Relaxed crystal structures

MgSe (P-43m), relaxed in r2SCAN:
{"group": "P-43m", "cell": {"a": 6.141}, "sites": [["Mg", "1a", 0, 0, 0], ["Mg", "3d", 0.5, 0, 0], ["Se", "4e", 0.2389, 0.2389, 0.2389]]}

MgSe (P4222), relaxed in r2SCAN:
{"group": "P4_222", "cell": {"a": 6.175, "c": 5.91}, "sites": [["Mg", "2a", 0, 0, 0], ["Mg", "2c", 0, 0.5, 0], ["Se", "4n", 0.2386, 0.2386, 0.25]]}

MgSe (P4/nmm), no spin, relaxed in r2SCAN:
{"group": "P4/nmm", "origin": 2, "cell": {"a": 4.616, "c": 4.672}, "sites": [["Mg", "2a", 0.75, 0.25, 0], ["Se", "2c", 0.25, 0.25, 0.2601]]}

MgSe (Fddd), no spin, relaxed in r2SCAN:
{"group": "Fddd", "origin": 1, "cell": {"a": 10.49, "b": 8.707, "c": 11.329}, "sites": [["Mg", "16g", 0, 0, 0.1466], ["Se", "16e", 0.191, 0, 0]]}

MgSe (I-4), no spin, relaxed in r2SCAN:
{"group": "I-4", "cell": {"a": 6.219, "c": 11.931}, "sites": [["Mg", "2a", 0, 0, 0], ["Mg", "2d", 0, 0.5, 0.75], ["Mg", "4f", 0, 0.5, 0.0325], ["Se", "8g", 0.2711, 0.2205, 0.1109]]}

MgSe (P4/nmm), relaxed in r2SCAN:
{"group": "P4/nmm", "origin": 2, "cell": {"a": 4.616, "c": 4.672}, "sites": [["Mg", "2a", 0.75, 0.25, 0], ["Se", "2c", 0.25, 0.25, 0.2601]]}
